Relaxed point defects in CuP15 (P-1)

Each is one defect in a periodic cell, named by the atoms that it adds and removes. Nearby atoms may have rearranged, and its site needn't be the most stable one. Unless it was free, the lattice is the bulk crystal's, which may come from another functional.

One interstitial P atom (Cu4P61, charge +3), loosely relaxed in r2SCAN+rVV10:
65
Lattice="-0.313 5.7201 -9.5809 -9.6744 -7.0841 0.2511 -9.6963 7.1143 -0.1797" pbc="T T T"
P -7.609 7.088 -8.61
P -7.675 9.399 -8.557
P -7.663 -0.043 -8.371
P -10.843 7.042 -8.358
P -4.353 7.225 -8.403
P -14.023 7.01 -8.317
P -10.835 0.104 -8.169
P -7.565 2.282 -8.166
P -10.896 9.288 -8.189
P -4.355 2.159 -7.908
P -10.827 2.346 -7.931
P -13.96 2.389 -7.944
P -6.043 6.575 -7.158
P -9.118 6.524 -7.101
P -15.787 6.628 -7.054
P -9.164 9.8 -6.97
P -12.409 6.39 -6.938
P -12.434 -0.549 -6.803
P -9.188 -0.501 -6.848
P -15.786 2.645 -6.757
P -9.101 2.763 -6.669
P -6.054 2.674 -6.625
P -2.743 2.548 -6.476
P -12.41 2.712 -6.413
P -15.327 4.709 -5.819
Cu -9.08 4.759 -5.589
P -8.801 8.1 -5.583
Cu -9.292 -2.373 -5.541
P -12.495 7.905 -5.381
P -16.064 0.985 -5.272
P -8.818 1.048 -5.306
P -12.489 0.926 -5.198
P -6.417 1.002 -5.209
P -7.185 4.903 -4.276
P -7.412 -2.314 -4.236
P -3.667 4.803 -4.197
Cu -10.584 8.051 -4.075
P -10.997 -2.389 -3.984
P -10.801 4.752 -4.042
P -13.124 4.891 -4.022
Cu -10.6 1.031 -3.852
P -16.898 3.015 -3.143
P -7.239 3.127 -3.043
P -13.527 3.045 -2.872
P -3.921 3.019 -2.886
P -7.163 -0.71 -2.693
P -10.534 2.996 -2.717
P -7.24 6.385 -2.679
P -10.587 -4.112 -2.643
P -10.567 -0.818 -2.496
P -10.514 6.302 -2.495
P -13.592 -0.71 -2.339
P -3.832 -0.697 -2.261
P -15.314 3.451 -1.694
P -5.623 3.471 -1.603
P -8.783 -3.634 -1.515
P -8.792 3.485 -1.506
P -8.772 -1.369 -1.359
P -5.64 -1.417 -1.271
P -8.797 5.729 -1.267
P -12.109 3.408 -1.233
P -12.086 -3.655 -1.096
P -15.28 -1.362 -1.114
P -12.042 5.719 -0.997
P -12.036 -1.342 -0.935

One interstitial P atom (Cu4P61, charge -1), loosely relaxed in r2SCAN+rVV10:
65
Lattice="-0.313 5.7201 -9.5809 -9.6744 -7.0841 0.2511 -9.6963 7.1143 -0.1797" pbc="T T T"
P -4.256 7.19 -8.656
P -7.736 7.165 -8.618
P -14.086 7.188 -8.402
P -10.888 7.2 -8.354
P -7.604 0.018 -8.337
P -7.602 9.425 -8.319
P -7.564 2.332 -8.161
P -10.915 9.445 -8.171
P -10.783 0.047 -8.123
P -4.403 2.33 -7.971
P -14.077 2.32 -7.908
P -10.821 2.303 -7.921
P -5.963 6.283 -7.618
P -15.734 6.5 -7.144
P -12.513 6.551 -7.023
P -9.223 6.683 -6.994
P -12.458 -0.651 -6.925
P -9.109 -0.513 -6.815
P -9.227 9.841 -6.841
P -9.107 2.775 -6.66
P -6.068 2.711 -6.621
P -15.745 2.456 -6.486
P -12.438 2.695 -6.495
P -2.82 2.676 -6.51
P -6.185 7.534 -5.862
Cu -9.143 4.802 -5.65
P -9.061 8.219 -5.47
Cu -9.113 -2.331 -5.388
P -12.741 8.034 -5.434
P -12.374 0.861 -5.293
P -6.309 0.923 -5.321
P -8.748 1.054 -5.305
P -7.187 5.001 -4.42
P -14.285 0.814 -4.284
P -10.934 4.762 -4.152
P -7.171 -2.251 -4.141
P -13.294 4.814 -4.139
P -3.532 4.899 -4.142
Cu -10.867 8.146 -4.105
P -10.871 -2.321 -3.878
Cu -10.572 1.009 -3.793
P -7.234 3.234 -3.15
P -16.893 3.069 -3.119
P -3.889 3.095 -2.886
P -13.523 3.091 -2.772
P -10.57 3.069 -2.761
P -7.23 6.481 -2.821
P -10.582 6.367 -2.667
P -10.57 -4.1 -2.58
P -7.241 -0.778 -2.538
P -3.927 -0.718 -2.383
P -10.522 -0.825 -2.292
P -13.473 -0.637 -2.266
P -5.641 3.582 -1.681
P -15.324 3.451 -1.609
P -8.784 3.581 -1.618
P -8.772 -3.711 -1.41
P -8.823 5.831 -1.443
P -5.625 -1.414 -1.203
P -15.29 -1.248 -1.192
P -12.081 3.559 -1.219
P -12.065 -3.662 -1.059
P -8.78 -1.465 -1.127
P -12.063 5.848 -1.128
P -12.008 -1.431 -0.761

One interstitial P atom (Cu4P61, charge -3), loosely relaxed in r2SCAN+rVV10:
65
Lattice="-0.313 5.7201 -9.5809 -9.6744 -7.0841 0.2511 -9.6963 7.1143 -0.1797" pbc="T T T"
P -17.093 4.424 -8.804
P -7.527 9.32 -8.582
P -7.579 6.711 -8.533
P -10.802 7.017 -8.354
P -7.537 0.063 -8.337
P -4.332 7.083 -8.286
P -14.045 7.169 -8.31
P -10.835 9.262 -8.235
P -10.794 0.109 -8.097
P -7.548 2.398 -8.136
P -4.347 2.317 -7.949
P -10.807 2.352 -7.901
P -14.014 2.259 -7.823
P -6.01 6.34 -7.069
P -9.12 6.436 -7.043
P -12.432 6.508 -6.964
P -15.716 6.591 -7.028
P -9.08 9.781 -7.044
P -9.077 -0.487 -6.846
P -12.352 -0.552 -6.686
P -15.789 2.636 -6.621
P -2.676 2.64 -6.56
P -9.081 2.784 -6.628
P -6.018 2.819 -6.62
P -12.398 2.675 -6.413
Cu -9.159 4.731 -5.56
P -8.757 8.111 -5.61
Cu -9.068 -2.396 -5.539
P -12.488 8.043 -5.426
P -16.111 0.89 -5.29
P -8.698 1.064 -5.297
P -6.341 1.066 -5.279
P -12.41 0.959 -5.101
P -3.539 4.776 -4.355
P -7.178 -2.279 -4.193
P -10.985 4.717 -4.16
P -13.343 4.754 -4.208
P -10.884 -2.435 -4.085
P -7.336 4.91 -4.138
Cu -10.596 8.121 -4.132
Cu -10.468 1.077 -3.82
P -16.963 3.097 -3.086
P -13.607 3.017 -2.869
P -7.299 3.149 -2.882
P -3.974 3.069 -2.893
P -10.57 6.288 -2.751
P -13.593 -0.714 -2.719
P -10.521 3.055 -2.705
P -10.587 -4.094 -2.64
P -10.539 -0.833 -2.57
P -7.267 -0.785 -2.608
P -7.365 6.426 -2.582
P -3.968 -0.774 -2.474
P -15.356 3.447 -1.633
P -5.622 3.557 -1.524
P -8.841 -3.65 -1.413
P -8.877 -1.401 -1.252
P -5.661 -1.415 -1.255
P -12.143 3.484 -1.296
P -8.821 3.504 -1.313
P -12.13 -3.59 -1.157
P -12.166 -1.213 -1.172
P -12.094 5.829 -1.238
P -15.355 -1.284 -0.981
P -8.816 5.755 -1.032

One interstitial P atom (Cu4P61, charge +2, atomic moments summing to 0.5 μB), loosely relaxed in r2SCAN+rVV10:
65
Lattice="-0.313 5.7201 -9.5809 -9.6744 -7.0841 0.2511 -9.6963 7.1143 -0.1797" pbc="T T T"
P -7.65 7.154 -8.768
P -10.894 7.142 -8.52
P -7.597 9.46 -8.519
P -7.638 0.007 -8.353
P -14.095 7.147 -8.388
P -4.345 7.16 -8.338
P -10.907 9.384 -8.282
P -7.569 2.32 -8.185
P -4.381 2.282 -7.953
P -10.897 0.031 -7.935
P -14.045 2.322 -7.844
P -10.848 2.292 -7.838
P -6.148 6.439 -7.346
P -9.18 6.552 -7.278
P -15.769 6.484 -7.144
P -12.442 6.482 -7.098
P -9.176 9.851 -7.033
P -9.113 -0.526 -6.793
P -15.828 2.728 -6.651
P -9.08 2.765 -6.651
P -12.533 -0.588 -6.606
P -6.065 2.711 -6.641
P -2.741 2.625 -6.542
P -12.443 2.78 -6.415
P -6.542 7.963 -5.762
Cu -9.095 4.816 -5.658
P -8.903 8.089 -5.719
P -12.478 7.954 -5.494
Cu -9.104 -2.389 -5.442
P -6.336 0.922 -5.341
P -8.698 1.038 -5.293
P -12.353 1.037 -5.091
P -7.176 4.979 -4.351
P -7.181 -2.254 -4.154
P -10.882 4.794 -4.16
P -3.585 4.825 -4.175
P -13.278 4.927 -4.232
Cu -10.593 8.085 -4.165
P -10.887 -2.369 -3.946
P -14.239 1.316 -3.876
Cu -10.472 1.014 -3.756
P -16.932 3.091 -3.101
P -7.254 3.186 -3.129
P -3.925 3.016 -2.938
P -13.597 3.206 -2.873
P -10.548 3.069 -2.787
P -7.223 6.435 -2.733
P -10.556 -4.131 -2.644
P -7.259 -0.777 -2.551
P -10.544 6.343 -2.623
P -10.523 -0.861 -2.369
P -3.929 -0.719 -2.39
P -13.521 -0.795 -2.238
P -5.644 3.476 -1.667
P -15.362 3.467 -1.61
P -8.796 3.548 -1.587
P -8.819 -3.71 -1.395
P -8.832 5.788 -1.364
P -5.646 -1.405 -1.2
P -12.065 3.5 -1.246
P -12.089 -3.771 -1.125
P -8.805 -1.465 -1.149
P -15.306 -1.358 -1.116
P -12.075 5.802 -1.13
P -12 -1.478 -0.834

One interstitial P atom (Cu4P61, charge -2, atomic moments summing to 0.5 μB), loosely relaxed in r2SCAN+rVV10:
65
Lattice="-0.313 5.7201 -9.5809 -9.6744 -7.0841 0.2511 -9.6963 7.1143 -0.1797" pbc="T T T"
P -17.117 4.344 -8.852
P -7.578 6.775 -8.542
P -10.807 7.057 -8.366
P -7.481 9.376 -8.379
P -7.55 0.012 -8.311
P -4.327 7.105 -8.286
P -14.046 7.165 -8.325
P -7.539 2.37 -8.162
P -10.804 9.3 -8.219
P -10.792 0.074 -8.097
P -4.336 2.313 -7.964
P -10.806 2.323 -7.928
P -14.021 2.282 -7.825
P -9.136 6.448 -7.057
P -6.014 6.362 -7.09
P -12.431 6.504 -6.984
P -15.702 6.567 -7.031
P -9.096 9.784 -6.939
P -9.092 -0.509 -6.819
P -12.358 -0.554 -6.681
P -9.08 2.775 -6.662
P -6.017 2.81 -6.65
P -2.677 2.646 -6.566
P -15.712 2.648 -6.491
P -12.381 2.681 -6.435
Cu -9.176 4.728 -5.58
P -8.773 8.069 -5.571
Cu -9.075 -2.39 -5.482
P -12.494 8.038 -5.442
P -8.706 1.071 -5.305
P -6.33 1.054 -5.303
P -16.085 0.849 -5.249
P -12.404 0.971 -5.115
P -3.541 4.773 -4.331
P -7.173 -2.241 -4.172
P -13.352 4.728 -4.193
P -10.993 4.721 -4.166
P -7.32 4.938 -4.206
P -10.884 -2.428 -4.052
Cu -10.624 8.119 -4.124
Cu -10.473 1.068 -3.818
P -16.954 3.108 -3.11
P -7.291 3.173 -2.966
P -3.963 3.052 -2.894
P -13.612 2.993 -2.843
P -10.585 6.291 -2.758
P -13.579 -0.705 -2.701
P -10.554 3.048 -2.72
P -10.592 -4.101 -2.628
P -7.273 -0.767 -2.573
P -7.361 6.446 -2.631
P -10.535 -0.832 -2.542
P -3.976 -0.781 -2.469
P -15.368 3.434 -1.626
P -5.632 3.584 -1.587
P -8.832 -3.663 -1.424
P -8.836 3.546 -1.434
P -12.144 3.49 -1.277
P -8.876 -1.419 -1.225
P -5.659 -1.427 -1.241
P -12.098 5.827 -1.237
P -12.136 -3.597 -1.139
P -15.336 -1.267 -1.052
P -12.157 -1.227 -1.144
P -8.849 5.764 -1.115

Cu in place of one P atom (Cu5P59, charge +2), loosely relaxed in r2SCAN+rVV10:
64
Lattice="-0.313 5.7201 -9.5809 -9.6744 -7.0841 0.2511 -9.6963 7.1143 -0.1797" pbc="T T T"
P -7.583 7.143 -8.718
P -10.849 7.134 -8.451
P -4.346 7.162 -8.511
P -7.535 9.455 -8.492
P -10.8 9.378 -8.261
P -10.786 0.008 -8.215
P -7.448 1.79 -8.088
P -4.232 2.21 -7.969
P -13.986 2.326 -8.001
P -10.751 2.251 -8.038
P -7.506 -0.512 -7.834
P -6.041 6.467 -7.327
P -9.101 6.546 -7.227
P -9.094 9.812 -6.986
P -12.451 -0.608 -6.898
P -12.27 6.434 -6.94
Cu -14.241 7.47 -6.928
P -9.022 2.666 -6.752
P -9.335 -0.577 -6.702
P -15.697 2.715 -6.694
P -5.943 2.365 -6.602
P -12.359 2.667 -6.564
P -2.605 2.716 -6.56
P -15.965 6.224 -6.116
Cu -9.036 4.724 -5.719
P -8.735 8.068 -5.662
Cu -9.433 -2.436 -5.484
P -15.995 0.891 -5.439
P -12.296 8.036 -5.445
P -12.511 0.901 -5.319
P -8.994 1.084 -5.236
P -6.664 0.989 -4.828
P -7.505 -2.044 -4.373
P -13.186 4.83 -4.316
P -7.175 4.884 -4.348
P -10.846 4.716 -4.223
P -3.684 4.779 -4.168
Cu -10.455 8.105 -4.082
P -11.047 -2.388 -3.929
Cu -10.748 1.036 -3.823
P -16.882 3.18 -3.386
P -7.291 3.162 -3.053
P -13.573 3.083 -2.995
P -3.945 3.005 -2.851
P -10.6 3.033 -2.784
P -7.257 6.396 -2.757
P -7.308 -0.591 -2.717
P -10.526 6.299 -2.694
P -10.594 -4.096 -2.621
P -3.877 -0.679 -2.599
P -10.624 -0.803 -2.439
P -13.624 -0.716 -2.325
P -15.358 3.574 -1.872
P -8.714 -3.58 -1.649
P -8.865 3.51 -1.552
P -5.672 3.474 -1.598
P -5.642 -1.286 -1.454
P -12.189 3.532 -1.352
P -8.859 5.756 -1.388
P -8.811 -1.337 -1.295
P -12.126 5.847 -1.241
P -15.335 -1.354 -1.14
P -12.098 -3.662 -1.046
P -12.093 -1.353 -0.892

Cu in place of one P atom (Cu5P59, charge +4), loosely relaxed in r2SCAN+rVV10:
64
Lattice="-0.313 5.7201 -9.5809 -9.6744 -7.0841 0.2511 -9.6963 7.1143 -0.1797" pbc="T T T"
P -7.666 6.803 -8.477
P -7.525 9.132 -8.42
P -10.838 -0.138 -8.263
P -7.601 0.027 -8.287
P -4.386 6.83 -8.333
P -10.988 2.121 -8.241
P -14.073 7.791 -8.054
P -10.769 9.416 -8.128
P -14.115 2.018 -7.997
P -7.63 2.293 -8.047
P -11.001 7.155 -7.996
P -4.351 2.917 -7.584
P -6.064 6.279 -6.999
P -9.171 -0.565 -6.871
P -9.425 2.735 -6.898
P -9.208 6.499 -6.909
P -8.992 9.794 -6.929
P -12.357 -0.71 -6.774
P -6.04 -0.113 -6.681
P -12.476 2.607 -6.7
P -15.716 2.519 -6.639
P -12.69 6.845 -6.618
P -2.508 3.071 -6.478
P -6.805 1.864 -5.99
Cu -5.793 3.976 -6.016
Cu -9.366 4.623 -5.669
P -8.678 8.102 -5.505
Cu -8.971 -2.368 -5.449
P -9.082 1.123 -5.438
P -12.407 0.917 -5.323
P -16.01 0.843 -5.204
P -2.508 1.397 -5.021
P -7.443 4.499 -4.47
P -3.468 4.727 -4.421
P -7.119 -2.239 -4.097
P -13.355 4.739 -4.095
P -11.009 4.658 -4.091
P -10.718 -2.381 -3.971
Cu -10.356 8.095 -3.961
Cu -10.7 0.991 -3.812
P -3.797 2.854 -3.279
P -7.388 2.762 -3.156
P -16.894 3.136 -2.971
P -7.199 6.112 -2.975
P -13.624 3.014 -2.71
P -10.661 2.963 -2.708
P -10.394 -4.09 -2.553
P -7.211 -0.7 -2.556
P -10.522 6.232 -2.627
P -13.616 -0.925 -2.513
P -10.555 -0.847 -2.4
P -3.897 -0.749 -2.363
P -5.608 3.047 -1.9
P -8.835 3.324 -1.567
P -15.338 3.529 -1.487
P -8.739 5.592 -1.5
P -15.305 -1.786 -1.433
P -12.121 -3.874 -1.25
P -8.741 -3.543 -1.277
P -12.136 3.483 -1.17
P -8.813 -1.29 -1.144
P -5.628 -1.315 -1.149
P -12.059 5.791 -1.083
P -12.143 -1.562 -1.022

Cu in place of one P atom (Cu5P59, charge -2), relaxed in r2SCAN+rVV10:
64
Lattice="-0.313 5.7201 -9.5809 -9.6744 -7.0841 0.2511 -9.6963 7.1143 -0.1797" pbc="T T T"
P -7.604 7.094 -8.57
P -7.561 0.156 -8.368
P -4.354 7.072 -8.364
P -10.821 7.277 -8.362
P -7.528 9.422 -8.403
P -10.831 -0.035 -8.151
P -7.557 2.424 -8.186
P -14.076 7.594 -8.231
P -10.908 2.206 -7.977
P -10.79 9.504 -8.047
P -14.017 2.242 -7.892
P -4.304 2.669 -7.605
P -6.069 6.454 -7.157
P -12.472 6.647 -7.05
P -9.154 6.588 -7.078
P -15.741 6.686 -7.06
P -9.084 -0.535 -6.917
P -9.014 9.86 -6.87
P -12.415 -0.662 -6.76
P -9.168 2.704 -6.81
P -15.706 2.7 -6.616
P -12.426 2.581 -6.449
P -2.587 2.705 -6.314
Cu -6.134 2.927 -6.268
Cu -9.239 4.694 -5.74
P -8.716 8.114 -5.533
Cu -9.026 -2.32 -5.398
P -8.795 1.012 -5.378
P -12.391 7.994 -5.353
P -16.01 0.928 -5.307
P -12.507 0.836 -5.18
P -6.557 0.948 -5.189
P -7.242 4.463 -4.59
P -3.537 4.766 -4.299
P -10.996 4.714 -4.209
P -13.386 4.849 -4.123
Cu -10.502 8.1 -4.061
P -10.866 -2.353 -3.962
P -7.199 -2.224 -3.989
Cu -10.577 0.971 -3.894
P -7.337 2.901 -3.085
P -7.224 6.143 -3.13
P -3.934 2.974 -3.03
P -16.984 3.132 -2.901
P -10.626 2.992 -2.844
P -13.662 3.069 -2.815
P -10.577 6.26 -2.697
P -10.534 -4.089 -2.601
P -13.599 -0.782 -2.439
P -10.551 -0.819 -2.38
P -7.276 -0.745 -2.394
P -3.933 -0.738 -2.306
P -5.66 3.389 -1.752
P -8.868 3.468 -1.619
P -8.76 5.711 -1.613
P -15.348 3.489 -1.479
P -15.38 -1.435 -1.371
P -12.128 3.426 -1.29
P -12.159 -3.731 -1.177
P -8.879 -3.634 -1.217
P -5.632 -1.393 -1.066
P -12.045 5.73 -1.109
P -8.895 -1.401 -1.034
P -12.133 -1.411 -0.948

Cu in place of one P atom (Cu5P59, charge +1, atomic moments summing to 0.6 μB), loosely relaxed in r2SCAN+rVV10:
64
Lattice="-0.313 5.7201 -9.5809 -9.6744 -7.0841 0.2511 -9.6963 7.1143 -0.1797" pbc="T T T"
P -7.566 7.144 -8.694
P -4.338 7.172 -8.495
P -7.539 9.455 -8.472
P -10.836 7.08 -8.441
P -10.819 9.335 -8.278
P -10.785 0.042 -8.205
P -7.459 1.869 -8.059
P -4.303 2.197 -8.027
P -13.991 2.336 -7.977
P -10.768 2.279 -8.002
P -7.493 -0.448 -7.874
P -6.023 6.472 -7.305
P -9.087 6.544 -7.215
P -12.261 6.34 -6.964
P -9.124 9.799 -6.986
P -12.439 -0.605 -6.893
Cu -14.193 7.504 -6.89
P -9.311 -0.557 -6.719
P -15.703 2.709 -6.671
P -9.043 2.681 -6.719
P -5.96 2.49 -6.576
P -2.657 2.656 -6.601
P -12.376 2.663 -6.525
P -15.937 6.214 -6.176
Cu -9.036 4.732 -5.708
P -8.742 8.067 -5.649
Cu -9.43 -2.429 -5.512
P -12.274 7.971 -5.493
P -15.983 0.891 -5.417
P -12.512 0.887 -5.298
P -8.961 1.076 -5.231
P -6.587 0.999 -4.932
P -7.512 -1.987 -4.372
P -13.194 4.837 -4.29
P -7.182 4.917 -4.336
P -10.855 4.717 -4.214
P -3.686 4.794 -4.177
Cu -10.472 8.097 -4.094
P -11.047 -2.386 -3.949
Cu -10.725 1.025 -3.824
P -16.892 3.219 -3.431
P -7.293 3.173 -3.075
P -13.565 3.082 -2.988
P -3.95 3.009 -2.878
P -10.601 3.031 -2.782
P -7.311 -0.56 -2.678
P -10.535 6.297 -2.682
P -7.265 6.406 -2.731
P -10.6 -4.103 -2.646
P -3.881 -0.685 -2.56
P -10.615 -0.816 -2.441
P -13.621 -0.721 -2.317
P -15.374 3.55 -1.89
P -8.717 -3.609 -1.673
P -8.856 3.509 -1.563
P -5.674 3.473 -1.618
P -5.653 -1.321 -1.44
P -8.868 5.753 -1.372
P -8.81 -1.376 -1.298
P -12.183 3.508 -1.332
P -12.123 5.821 -1.217
P -12.101 -3.678 -1.072
P -15.333 -1.357 -1.129
P -12.087 -1.371 -0.897

Cu in place of one P atom (Cu5P59, charge +3, atomic moments summing to 0.6 μB), loosely relaxed in r2SCAN+rVV10:
64
Lattice="-0.313 5.7201 -9.5809 -9.6744 -7.0841 0.2511 -9.6963 7.1143 -0.1797" pbc="T T T"
P -7.672 6.862 -8.518
P -4.389 6.877 -8.364
P -7.53 9.185 -8.436
P -7.619 -0.004 -8.315
P -10.863 -0.119 -8.224
P -10.988 2.142 -8.177
P -10.777 9.404 -8.129
P -14.101 2.061 -7.995
P -7.6 2.258 -8.025
P -11.009 7.145 -8.012
P -14.088 7.779 -8.048
P -4.355 2.901 -7.556
P -6.079 6.295 -7.067
P -9.174 -0.571 -6.875
P -9.385 2.719 -6.866
P -9.2 6.496 -6.944
P -9.002 9.793 -6.935
P -12.404 -0.686 -6.756
P -6.069 -0.151 -6.695
P -15.719 2.542 -6.653
P -12.49 2.599 -6.645
P -12.692 6.834 -6.627
P -2.505 3.049 -6.479
P -6.812 1.814 -5.948
Cu -5.695 3.978 -5.926
Cu -9.303 4.631 -5.668
Cu -8.982 -2.376 -5.463
P -8.681 8.089 -5.531
P -9.032 1.096 -5.421
P -16.004 0.835 -5.25
P -12.497 0.904 -5.274
P -2.505 1.378 -5.023
P -7.376 4.534 -4.436
P -3.523 4.695 -4.43
P -7.135 -2.255 -4.108
P -13.334 4.749 -4.11
P -10.984 4.663 -4.115
P -10.718 -2.382 -3.983
Cu -10.348 8.09 -3.969
Cu -10.705 0.986 -3.843
P -3.818 2.846 -3.255
P -7.379 2.793 -3.123
P -16.901 3.127 -2.97
P -7.205 6.13 -2.924
P -13.621 3.015 -2.743
P -10.649 2.957 -2.736
P -10.39 -4.086 -2.565
P -7.215 -0.708 -2.577
P -10.521 6.228 -2.627
P -13.634 -0.931 -2.528
P -10.552 -0.842 -2.422
P -3.89 -0.753 -2.366
P -5.615 3.073 -1.852
P -8.849 3.338 -1.561
P -15.329 3.526 -1.507
P -8.759 5.601 -1.468
P -15.3 -1.761 -1.389
P -12.115 -3.872 -1.259
P -8.741 -3.54 -1.271
P -8.813 -1.287 -1.155
P -5.631 -1.321 -1.17
P -12.132 3.46 -1.2
P -12.141 -1.557 -1.052
P -12.055 5.777 -1.089

Cu in place of one P atom (Cu5P59, charge -1, atomic moments summing to 0.6 μB), relaxed in r2SCAN+rVV10:
64
Lattice="-0.313 5.7201 -9.5809 -9.6744 -7.0841 0.2511 -9.6963 7.1143 -0.1797" pbc="T T T"
P -7.619 7.078 -8.58
P -4.367 7.062 -8.375
P -10.834 7.246 -8.361
P -7.538 9.405 -8.413
P -7.579 0.115 -8.334
P -10.844 -0.036 -8.157
P -14.082 7.575 -8.23
P -7.559 2.395 -8.067
P -10.793 9.476 -8.07
P -10.905 2.209 -7.979
P -14.033 2.232 -7.913
P -4.293 2.664 -7.648
P -6.081 6.445 -7.165
P -9.161 6.571 -7.077
P -15.736 6.665 -7.05
P -12.48 6.644 -7.03
P -9.12 -0.563 -6.902
P -9.03 9.844 -6.884
P -12.43 -0.659 -6.764
P -9.214 2.683 -6.733
P -15.715 2.691 -6.628
P -12.445 2.591 -6.47
P -2.586 2.718 -6.336
Cu -6.105 2.977 -6.302
Cu -9.235 4.694 -5.708
P -8.725 8.105 -5.541
Cu -9.05 -2.346 -5.399
P -12.408 8.02 -5.353
P -16.015 0.923 -5.313
P -8.871 0.975 -5.349
P -6.586 1.013 -5.258
P -12.527 0.849 -5.193
P -7.238 4.472 -4.566
P -3.522 4.742 -4.264
P -10.987 4.716 -4.19
P -7.174 -2.221 -4.066
P -13.35 4.844 -4.129
Cu -10.506 8.105 -4.063
P -10.858 -2.365 -3.935
Cu -10.635 0.979 -3.856
P -7.332 2.904 -3.067
P -7.204 6.155 -3.119
P -3.911 2.964 -2.975
P -16.945 3.141 -2.968
P -10.623 3 -2.818
P -13.638 3.07 -2.812
P -10.567 6.268 -2.688
P -10.528 -4.097 -2.564
P -7.253 -0.73 -2.49
P -13.586 -0.789 -2.418
P -10.559 -0.816 -2.373
P -3.906 -0.725 -2.328
P -5.657 3.39 -1.729
P -8.861 3.471 -1.602
P -8.748 5.716 -1.611
P -15.34 3.515 -1.522
P -15.371 -1.433 -1.352
P -8.824 -3.603 -1.285
P -12.126 3.44 -1.27
P -12.14 -3.719 -1.122
P -8.851 -1.363 -1.093
P -5.631 -1.357 -1.126
P -12.04 5.746 -1.104
P -12.12 -1.403 -0.916
